Relaxed structures: I4/mcm Nb5Si3(110) on P3121 AlAsO4(01-12)

2 cells of Nb5Si3(110) on 1 of AlAsO4(01-12), with [001] along [2-1-10]; the film is strained by −0.5% and −1.8% in the plane and +0.9% along its normal. The learned potential PET-MAD placed the film on the substrate, for up to three pairs of terminations. DFT then relaxed up to 6 Å on each side of the interface, with the rest of the substrate held and the rest of the film rigid, and the same atoms of each slab alone.

The interface (18 Al, 18 As, 40 Nb, 72 O and 24 Si atoms), relaxed in r2SCAN+rVV10:
172
Lattice="4.9585 0 0 0 14.1191 0 0 0 48" pbc="T T F"
O 3.459 9.316 7.233
O 2.095 3.025 7.699
O 4.76 0.698 8.138
O 4.281 5.431 8.127
O 1.508 7.55 8.15
As 3.171 4.163 8.533
As 2.613 8.801 8.506
Al 0.727 2.214 8.617
O 2.534 13.107 8.682
Al 0.78 6.212 8.99
O 0.008 12.183 8.995
As 4.095 13.603 9.09
O 4.285 3.105 9.235
O 1.782 10.094 9.324
O 1.953 4.907 9.397
Al 1.63 11.778 9.416
O 3.569 8.296 9.856
O 1.459 1.613 10.086
O 0.967 6.855 10.641
O 3.972 13.967 10.746
O 1.796 12.07 11.385
Al 3.614 8.933 11.468
O 4.242 5.036 11.554
As 1.125 1.987 11.684
O 4.547 10.475 11.792
As 0.222 6.349 12.03
Al 2.819 13.523 11.982
O 4.486 2.2 12.123
O 1.927 3.401 12.062
O 2.071 9.417 12.182
Al 3.6 3.691 12.42
As 1.114 10.758 12.41
O 1.722 0.654 12.502
O 4.238 7.649 12.486
O 1.236 5.972 13.324
O 3.72 13.052 13.397
O 1.241 11.162 14.042
O 3.716 4.123 14.116
O 4.201 9.442 14.938
O 1.759 2.447 14.953
Al 1.12 6.404 15.02
As 3.593 13.457 15.029
O 4.437 0.767 15.324
O 2.001 7.886 15.346
As 2.731 3.742 15.424
Al 0.239 10.801 15.424
O 4.437 6.716 15.523
O 2.001 13.716 15.501
Al 1.12 1.079 15.828
As 3.593 8.146 15.819
O 1.759 5.036 15.895
O 4.201 12.161 15.91
O 3.716 3.36 16.732
O 1.241 10.44 16.806
O 1.236 1.511 17.524
O 3.72 8.55 17.45
O 1.722 6.83 18.346
Al 3.6 3.792 18.428
As 1.114 10.845 18.438
O 4.238 13.954 18.362
O 1.958 12.274 18.733
As 0.252 1.13 18.832
O 4.48 5.274 18.755
Al 2.718 8.189 18.832
O 1.958 4.104 18.932
O 4.48 11.104 18.91
As 1.114 5.533 19.227
Al 3.6 12.586 19.236
O 4.238 2.424 19.303
O 1.722 9.549 19.319
O 1.236 0.748 20.14
O 3.72 7.828 20.214
O 1.241 5.938 20.859
O 3.716 13.018 20.933
Al 1.1 1.21 21.812
As 3.605 8.26 21.828
O 1.778 11.415 21.837
O 4.181 4.257 21.911
O 1.961 2.706 22.148
O 4.436 9.697 22.094
O 4.399 1.51 22.243
Al 0.269 5.62 22.283
O 2.018 8.525 22.287
As 2.762 12.706 22.279
As 3.549 2.897 22.644
Al 1.12 9.999 22.598
O 4.236 6.999 22.718
O 1.807 14.019 22.702
O 3.743 12.382 23.6
O 1.329 5.336 23.654
O 3.635 3.037 24.306
O 1.16 10.328 24.317
As 1.005 5.554 25.293
Al 3.47 12.706 25.326
O 4.233 8.566 25.38
O 4.317 5.762 25.532
As 0.207 9.952 25.626
O 1.761 12.977 25.555
Al 2.789 2.897 25.8
O 1.821 6.931 25.9
O 4.333 0 25.994
O 1.512 4.109 26.037
O 4.024 11.144 26.07
O 1.79 1.512 26.378
Al 3.573 7.17 26.407
As 0.99 13.916 26.795
O 1.246 9.843 26.996
O 3.919 2.923 27.129
Nb 3.397 1.012 28.089
Nb 0.855 2.763 28.154
Nb 0.925 7.949 28.202
Nb 3.27 9.866 28.178
Si 0.969 5.373 28.943
Si 3.408 12.468 28.922
Nb 3.435 3.91 29.179
Nb 3.434 6.838 29.231
Nb 0.924 10.964 29.216
Nb 0.935 13.874 29.264
Si 2.157 1.875 30.217
Si 4.612 8.929 30.227
Si 4.633 1.834 30.252
Si 2.137 8.887 30.263
Nb 0.904 3.94 31.211
Nb 0.894 6.803 31.205
Nb 3.37 11.005 31.196
Nb 3.381 13.883 31.189
Si 3.375 5.359 31.423
Si 0.895 12.414 31.433
Nb 0.921 0.849 32.337
Nb 3.393 2.846 32.311
Nb 3.39 7.903 32.318
Nb 0.899 9.909 32.317
Si 3.382 0.643 33.784
Si 0.906 3.048 33.784
Nb 2.147 5.376 33.784
Nb 4.62 5.375 33.784
Si 0.902 7.703 33.784
Si 3.386 10.107 33.784
Nb 2.141 12.434 33.784
Nb 4.626 12.435 33.784
Nb 0.904 0.848 35.249
Nb 3.383 7.908 35.249
Nb 3.384 2.843 35.251
Nb 0.905 9.902 35.251
Si 3.383 5.375 36.141
Si 0.904 12.435 36.141
Nb 0.906 3.914 36.321
Nb 0.903 6.837 36.32
Nb 3.385 10.974 36.321
Nb 3.382 13.897 36.32
Si 2.142 1.845 37.386
Si 4.622 1.844 37.387
Si 2.143 8.904 37.387
Si 4.622 8.904 37.386
Nb 3.383 3.963 38.315
Nb 3.38 6.788 38.316
Nb 0.903 11.022 38.315
Nb 0.901 13.848 38.316
Si 0.901 5.378 38.507
Si 3.381 12.437 38.507
Nb 3.383 0.833 39.541
Nb 0.905 2.863 39.538
Nb 0.903 7.892 39.541
Nb 3.384 9.923 39.538
Si 0.901 0.601 40.83
Si 3.382 3.091 40.83
Nb 2.123 5.374 40.787
Nb 4.645 5.376 40.791
Si 3.381 7.661 40.83
Si 0.903 10.151 40.83
Nb 2.166 12.435 40.791
Nb 4.602 12.434 40.787

The strained slab of I4/mcm Nb5Si3(110) alone (40 Nb and 24 Si atoms), relaxed in r2SCAN+rVV10:
64
Lattice="4.9585 0 0 0 14.1191 0 0 0 25.92" pbc="T T F"
Nb 3.382 0.959 6.639
Nb 0.902 2.682 6.639
Nb 0.903 8.019 6.639
Nb 3.382 9.742 6.639
Si 0.903 5.35 7.192
Si 3.382 12.41 7.192
Nb 3.382 3.885 7.681
Nb 3.382 6.816 7.681
Nb 0.903 10.945 7.681
Nb 0.902 13.875 7.681
Si 2.142 1.821 8.694
Si 4.621 1.821 8.694
Si 2.142 8.88 8.694
Si 4.622 8.88 8.694
Nb 0.902 3.938 9.59
Nb 0.902 6.763 9.59
Nb 3.382 10.997 9.59
Nb 3.381 13.823 9.59
Si 3.382 5.35 9.864
Si 0.902 12.41 9.864
Nb 0.902 0.827 10.76
Nb 3.382 2.815 10.76
Nb 3.381 7.886 10.76
Nb 0.903 9.874 10.76
Si 3.38 0.619 12.214
Si 0.904 3.023 12.215
Nb 4.618 5.35 12.214
Nb 2.145 5.351 12.214
Si 0.9 7.678 12.214
Si 3.384 10.082 12.215
Nb 2.139 12.409 12.214
Nb 4.624 12.41 12.214
Nb 0.902 0.824 13.68
Nb 3.382 2.818 13.681
Nb 3.381 7.883 13.68
Nb 0.903 9.877 13.681
Si 3.381 5.351 14.572
Si 0.902 12.41 14.572
Nb 0.904 3.89 14.751
Nb 0.901 6.812 14.75
Nb 3.383 10.949 14.751
Nb 3.38 13.872 14.75
Si 2.14 1.82 15.817
Si 4.62 1.82 15.818
Si 2.141 8.879 15.818
Si 4.62 8.88 15.817
Nb 3.381 3.938 16.745
Nb 3.378 6.763 16.746
Nb 0.901 10.997 16.745
Nb 0.899 13.823 16.746
Si 0.899 5.353 16.937
Si 3.378 12.413 16.937
Nb 3.381 0.808 17.971
Nb 0.902 2.838 17.968
Nb 0.901 7.867 17.971
Nb 3.382 9.898 17.968
Nb 2.121 5.349 19.217
Nb 4.643 5.351 19.221
Nb 2.164 12.411 19.221
Nb 4.6 12.409 19.217
Si 0.899 0.577 19.261
Si 3.38 3.066 19.261
Si 3.379 7.636 19.261
Si 0.901 10.126 19.261

The interface (18 Al, 18 As, 40 Nb, 72 O and 24 Si atoms), relaxed in r2SCAN+rVV10:
172
Lattice="4.9585 0 0 0 14.1191 0 0 0 48" pbc="T T F"
O 3.459 9.316 7.004
O 2.095 3.025 7.47
O 4.76 0.698 7.909
O 4.281 5.431 7.898
O 1.508 7.55 7.922
As 3.171 4.163 8.305
As 2.613 8.801 8.277
Al 0.727 2.214 8.388
O 2.534 13.107 8.454
Al 0.78 6.212 8.761
O 0.008 12.183 8.766
As 4.095 13.603 8.862
O 4.285 3.105 9.006
O 1.782 10.094 9.095
O 1.953 4.907 9.168
Al 1.63 11.778 9.187
O 3.569 8.296 9.627
O 1.459 1.613 9.857
O 0.967 6.855 10.412
O 3.972 13.967 10.517
Al 3.614 8.933 11.24
O 1.796 12.07 11.156
O 4.242 5.036 11.325
As 1.125 1.987 11.455
O 4.547 10.475 11.564
O 1.927 3.401 11.833
As 0.222 6.349 11.801
Al 2.819 13.523 11.753
O 4.486 2.2 11.894
O 2.071 9.417 11.953
Al 3.6 3.691 12.191
As 1.114 10.758 12.182
O 1.722 0.654 12.273
O 4.238 7.649 12.258
O 1.236 5.972 13.095
O 3.72 13.052 13.169
O 1.241 11.162 13.813
O 3.716 4.123 13.887
O 1.759 2.447 14.724
O 4.201 9.442 14.709
Al 1.12 6.404 14.791
As 3.593 13.457 14.8
O 4.437 0.767 15.096
O 2.001 7.886 15.118
As 2.731 3.742 15.195
Al 0.239 10.801 15.195
O 4.437 6.716 15.295
O 2.001 13.716 15.273
Al 1.12 1.079 15.599
As 3.593 8.146 15.59
O 1.759 5.036 15.666
O 4.201 12.161 15.681
O 3.716 3.36 16.503
O 1.241 10.44 16.577
O 3.72 8.55 17.222
O 1.236 1.511 17.296
O 1.722 6.83 18.117
O 4.238 13.954 18.133
Al 3.6 3.792 18.2
As 1.114 10.845 18.209
O 4.48 5.274 18.526
O 1.958 12.274 18.504
As 0.252 1.13 18.604
Al 2.718 8.189 18.604
O 1.958 4.104 18.703
O 4.48 11.104 18.681
As 1.114 5.533 18.998
Al 3.6 12.586 19.008
O 4.238 2.424 19.074
O 1.722 9.549 19.09
O 1.236 0.748 19.912
O 3.72 7.828 19.985
O 1.241 5.938 20.63
O 3.716 13.018 20.704
O 4.229 4.239 21.504
O 1.755 11.371 21.506
Al 1.132 1.194 21.607
As 3.578 8.23 21.605
O 2.014 2.69 21.88
O 4.408 9.663 21.884
Al 0.246 5.601 22.03
As 2.733 12.647 22.01
O 4.446 1.524 22.092
O 1.992 8.502 22.068
Al 1.1 9.99 22.329
As 3.598 2.945 22.356
O 4.185 6.954 22.494
O 1.778 13.943 22.465
O 3.682 12.228 23.328
O 1.214 5.306 23.468
O 3.687 3.395 23.968
O 1.169 10.425 24.031
O 1.761 1.516 24.984
O 4.277 8.669 25.04
Al 3.551 12.75 25.016
As 1.092 5.636 25.108
Al 2.737 2.895 25.336
As 0.234 10.04 25.343
O 4.493 0.044 25.351
O 1.99 6.999 25.514
O 1.906 12.95 25.523
O 4.484 5.919 25.628
O 1.612 4.222 25.904
O 4.141 11.273 25.919
As 1.101 0.296 26.045
Al 3.612 7.392 26.097
O 1.218 9.906 26.703
O 3.716 3.044 26.762
Nb 2.39 3.635 28.325
Nb 4.86 3.6 28.335
Nb 4.852 10.728 28.348
Si 3.64 8.345 28.43
Nb 2.382 10.704 28.362
Si 1.176 1.337 28.547
Si 1.141 5.893 28.684
Si 3.603 12.976 28.652
Nb 3.639 1.138 29.815
Nb 3.622 6.107 29.784
Nb 1.151 8.186 29.817
Nb 1.133 13.16 29.79
Si 3.63 3.618 30.7
Si 1.15 10.672 30.703
Nb 3.632 9.252 30.954
Nb 1.156 2.23 31.051
Nb 1.149 5.007 31.097
Nb 3.626 12.07 31.069
Si 2.392 0.085 31.932
Si 4.867 0.086 31.936
Si 2.393 7.145 31.94
Si 4.866 7.144 31.94
Nb 3.631 2.155 32.975
Nb 3.628 5.061 32.979
Nb 1.153 9.225 32.954
Nb 1.15 12.125 32.972
Si 1.15 3.597 33.241
Si 3.632 10.649 33.212
Nb 1.151 1.073 34.078
Nb 1.15 6.139 34.078
Nb 3.631 8.133 34.078
Nb 3.629 13.198 34.078
Si 3.632 1.278 35.545
Nb 2.387 3.605 35.545
Nb 4.872 3.606 35.545
Si 3.628 5.934 35.545
Si 1.153 8.338 35.545
Nb 2.393 10.666 35.545
Nb 4.867 10.665 35.545
Si 1.149 12.993 35.545
Nb 1.153 1.089 36.973
Nb 1.152 6.121 36.973
Nb 3.632 8.149 36.973
Nb 3.631 13.181 36.973
Si 1.151 3.604 37.869
Si 3.631 10.663 37.869
Nb 3.632 2.183 38.127
Nb 3.63 5.032 38.124
Nb 1.153 9.242 38.127
Nb 1.151 12.092 38.124
Si 2.39 0.076 39.038
Si 4.869 0.076 39.037
Si 2.39 7.136 39.037
Si 4.869 7.136 39.038
Nb 1.151 2.134 40.059
Nb 1.149 5.077 40.054
Nb 3.63 9.193 40.059
Nb 3.629 12.136 40.054
Si 3.631 3.607 40.516
Si 1.152 10.666 40.516
Nb 3.628 0.92 41.101
Nb 3.626 6.284 41.1
Nb 1.149 7.979 41.101
Nb 1.147 13.344 41.1

The strained slab of I4/mcm Nb5Si3(110) alone (40 Nb and 24 Si atoms), relaxed in r2SCAN+rVV10:
64
Lattice="4.9585 0 0 0 14.1191 0 0 0 25.6" pbc="T T F"
Si 0.912 1.254 6.521
Nb 2.175 3.521 6.51
Nb 4.609 3.521 6.516
Si 0.912 5.788 6.521
Si 3.391 8.313 6.521
Nb 2.13 10.58 6.516
Nb 4.654 10.58 6.51
Si 3.391 12.848 6.521
Nb 3.39 1.026 7.751
Nb 3.39 6.016 7.751
Nb 0.911 8.085 7.751
Nb 0.911 13.076 7.751
Si 3.389 3.521 8.8
Si 0.91 10.58 8.8
Nb 0.91 2.119 9.034
Nb 0.91 4.923 9.034
Nb 3.39 9.178 9.034
Nb 3.39 11.983 9.034
Si 2.151 7.05 9.918
Si 4.63 7.051 9.917
Si 2.151 14.11 9.917
Si 4.63 14.11 9.918
Nb 3.391 2.053 10.976
Nb 3.39 4.988 10.976
Nb 0.912 9.113 10.976
Nb 0.911 12.048 10.976
Si 0.912 3.521 11.219
Si 3.391 10.58 11.219
Nb 0.912 0.988 12.071
Nb 0.911 6.054 12.071
Nb 3.391 8.048 12.071
Nb 3.39 13.113 12.071
Si 3.393 1.193 13.538
Nb 2.148 3.52 13.538
Nb 4.633 3.521 13.538
Si 3.389 5.848 13.537
Si 0.914 8.253 13.538
Nb 2.154 10.581 13.538
Nb 4.628 10.58 13.538
Si 0.91 12.908 13.537
Nb 0.913 1.004 14.966
Nb 0.913 6.036 14.966
Nb 3.393 8.064 14.966
Nb 3.392 13.096 14.966
Si 0.912 3.519 15.862
Si 3.391 10.578 15.862
Nb 3.393 2.098 16.119
Nb 3.391 4.947 16.117
Nb 0.914 9.157 16.119
Nb 0.912 12.007 16.117
Si 2.151 7.051 17.029
Si 4.63 7.051 17.031
Si 2.151 14.11 17.031
Si 4.63 14.11 17.029
Nb 0.91 4.992 18.047
Nb 3.39 12.051 18.047
Nb 0.912 2.049 18.052
Nb 3.391 9.108 18.052
Si 3.392 3.522 18.508
Si 0.913 10.581 18.508
Nb 3.389 0.835 19.094
Nb 3.387 6.199 19.093
Nb 0.909 7.894 19.094
Nb 0.908 13.259 19.093

The interface (18 Al, 18 As, 40 Nb, 72 O and 24 Si atoms), relaxed in r2SCAN+rVV10:
172
Lattice="4.9585 0 0 0 14.1191 0 0 0 48" pbc="T T F"
O 3.459 9.316 6.941
O 2.095 3.025 7.407
O 4.76 0.698 7.846
O 4.281 5.431 7.835
O 1.508 7.55 7.859
As 3.171 4.163 8.242
As 2.613 8.801 8.214
Al 0.727 2.214 8.325
O 2.534 13.107 8.391
Al 0.78 6.212 8.698
O 0.008 12.183 8.703
As 4.095 13.603 8.799
O 4.285 3.105 8.943
O 1.782 10.094 9.032
O 1.953 4.907 9.105
Al 1.63 11.778 9.124
O 3.569 8.296 9.564
O 1.459 1.613 9.794
O 0.967 6.855 10.349
O 3.972 13.967 10.454
O 1.796 12.07 11.093
Al 3.614 8.933 11.177
O 4.242 5.036 11.262
As 1.125 1.987 11.392
O 4.547 10.475 11.501
As 0.222 6.349 11.738
Al 2.819 13.523 11.69
O 4.486 2.2 11.831
O 1.927 3.401 11.77
O 2.071 9.417 11.89
Al 3.6 3.691 12.128
As 1.114 10.758 12.119
O 1.722 0.654 12.21
O 4.238 7.649 12.194
O 1.236 5.972 13.032
O 3.72 13.052 13.105
O 3.716 4.123 13.824
O 1.241 11.162 13.75
O 4.201 9.442 14.646
O 1.759 2.447 14.661
Al 1.12 6.404 14.728
As 3.593 13.457 14.737
O 4.437 0.767 15.033
As 2.731 3.742 15.132
O 2.001 7.886 15.055
Al 0.239 10.801 15.132
O 4.437 6.716 15.232
O 2.001 13.716 15.21
Al 1.12 1.079 15.536
As 3.593 8.146 15.527
O 1.759 5.036 15.603
O 4.201 12.161 15.618
O 3.716 3.36 16.44
O 1.241 10.44 16.514
O 1.236 1.511 17.233
O 3.72 8.55 17.159
Al 3.6 3.792 18.137
O 1.722 6.83 18.054
As 1.114 10.845 18.146
O 4.238 13.954 18.07
O 1.958 12.274 18.441
As 0.252 1.13 18.541
O 4.48 5.274 18.463
Al 2.718 8.189 18.541
O 1.958 4.104 18.64
O 4.48 11.104 18.618
As 1.114 5.533 18.935
Al 3.6 12.586 18.945
O 4.238 2.424 19.011
O 1.722 9.549 19.027
O 1.236 0.748 19.849
O 3.72 7.828 19.922
O 1.241 5.938 20.567
O 3.716 13.018 20.641
Al 1.153 1.154 21.568
As 3.642 8.21 21.562
O 1.767 11.277 21.581
O 4.194 4.146 21.665
Al 0.263 5.522 21.947
As 2.752 12.586 21.936
O 4.509 9.594 21.957
O 4.482 1.461 22.115
O 2.049 2.574 22.085
O 2.073 8.478 22.079
O 4.26 6.911 22.417
O 1.8 13.882 22.397
Al 1.175 9.922 22.525
As 3.635 2.84 22.557
O 1.449 5.17 23.186
O 3.8 12.17 23.173
O 3.81 3.177 24.2
O 1.328 10.271 24.27
As 1.357 5.738 24.749
Al 3.706 12.858 24.766
O 4.609 0.235 24.867
O 2.195 7.193 24.885
O 4.701 6.024 25.101
O 2.036 13.148 25.13
O 1.761 1.788 25.51
O 4.317 8.96 25.578
Al 2.901 3.098 25.719
Al 3.731 7.338 25.738
As 0.408 10.264 25.677
As 1.074 0.271 25.805
O 1.952 4.591 25.813
O 4.427 11.645 25.83
O 1.363 10.206 27.111
O 3.755 3.12 27.311
Si 2.852 6.754 27.997
Si 0.43 13.792 28.012
Si 0.313 6.723 28.052
Si 2.895 13.729 28.056
Nb 4.06 1.778 28.9
Nb 4.056 4.553 28.903
Nb 1.562 8.842 28.872
Nb 1.589 11.633 28.962
Si 1.469 3.159 29.233
Si 3.978 10.215 29.21
Nb 1.605 5.659 30.008
Nb 1.616 0.674 30.071
Nb 4.062 7.726 30.108
Nb 4.116 12.713 30.061
Si 4.091 0.832 31.481
Nb 2.814 3.173 31.508
Si 4.068 5.504 31.465
Si 1.589 7.898 31.467
Nb 0.337 10.237 31.523
Si 1.598 12.572 31.49
Nb 0.332 3.171 31.559
Nb 2.818 10.235 31.552
Nb 1.583 0.636 32.987
Nb 1.576 5.717 32.985
Nb 4.06 7.698 32.983
Nb 4.053 12.768 32.991
Si 1.583 3.173 33.87
Si 4.062 10.233 33.87
Nb 4.064 1.732 34.065
Nb 4.06 4.614 34.065
Nb 1.585 8.792 34.065
Nb 1.58 11.674 34.065
Si 0.343 6.702 35.09
Si 2.822 6.704 35.088
Si 0.343 13.763 35.088
Si 2.822 13.762 35.09
Nb 1.585 1.732 36.114
Nb 1.581 4.614 36.114
Nb 4.064 8.791 36.114
Nb 4.06 11.674 36.114
Si 4.061 3.173 36.304
Si 1.581 10.233 36.304
Nb 4.062 0.641 37.202
Nb 4.06 5.707 37.201
Nb 1.583 7.7 37.202
Nb 1.581 12.767 37.201
Si 1.581 0.855 38.644
Si 1.578 5.49 38.644
Si 4.06 7.914 38.644
Si 4.058 12.55 38.644
Nb 0.334 3.173 38.659
Nb 2.829 3.173 38.659
Nb 0.35 10.232 38.659
Nb 2.813 10.232 38.659
Nb 4.063 0.666 40.052
Nb 4.066 5.68 40.053
Nb 1.584 7.726 40.052
Nb 1.586 12.739 40.053
Nb 1.585 1.773 41.064
Si 4.065 3.171 41.1
Nb 1.583 4.577 41.06
Nb 4.065 8.833 41.064
Si 1.585 10.231 41.1
Nb 4.062 11.636 41.06

The strained slab of I4/mcm Nb5Si3(110) alone (40 Nb and 24 Si atoms), relaxed in r2SCAN+rVV10:
64
Lattice="4.9585 0 0 0 14.1191 0 0 0 26.88" pbc="T T F"
Si 0.325 6.709 6.854
Si 2.804 6.709 6.854
Si 0.325 13.769 6.854
Si 2.804 13.769 6.854
Nb 4.044 1.727 7.935
Nb 4.044 4.631 7.935
Nb 1.565 8.787 7.935
Nb 1.565 11.691 7.935
Si 1.565 3.179 7.975
Si 4.044 10.239 7.975
Nb 1.565 0.674 8.952
Nb 1.565 5.685 8.952
Nb 4.044 7.733 8.952
Nb 4.044 12.744 8.952
Si 4.044 0.838 10.409
Nb 0.325 3.179 10.416
Nb 2.804 3.179 10.416
Si 4.043 5.52 10.409
Si 1.565 7.898 10.409
Nb 0.325 10.239 10.416
Nb 2.804 10.239 10.416
Si 1.564 12.58 10.409
Nb 1.565 0.641 11.888
Nb 1.563 5.717 11.888
Nb 4.045 7.701 11.888
Nb 4.043 12.777 11.888
Si 1.564 3.179 12.773
Si 4.043 10.239 12.773
Nb 4.046 1.738 12.967
Nb 4.041 4.62 12.968
Nb 1.566 8.798 12.967
Nb 1.562 11.68 12.968
Si 0.325 6.709 13.992
Si 2.804 6.71 13.991
Si 0.325 13.77 13.991
Si 2.804 13.768 13.992
Nb 1.567 1.738 15.016
Nb 1.562 4.621 15.016
Nb 4.046 8.798 15.016
Nb 4.042 11.68 15.016
Si 4.042 3.179 15.207
Si 1.563 10.239 15.207
Nb 4.044 0.647 16.105
Nb 4.042 5.713 16.103
Nb 1.564 7.706 16.105
Nb 1.563 12.773 16.103
Si 1.563 0.861 17.546
Si 1.56 5.496 17.547
Si 4.042 7.92 17.546
Si 4.039 12.556 17.547
Nb 0.316 3.179 17.562
Nb 2.81 3.179 17.562
Nb 0.331 10.238 17.562
Nb 2.795 10.238 17.562
Nb 4.045 0.672 18.955
Nb 4.047 5.686 18.956
Nb 1.565 7.732 18.955
Nb 1.568 12.745 18.956
Nb 1.567 1.779 19.966
Si 4.046 3.177 20.002
Nb 1.565 4.583 19.962
Nb 4.046 8.839 19.966
Si 1.567 10.237 20.002
Nb 4.044 11.643 19.962
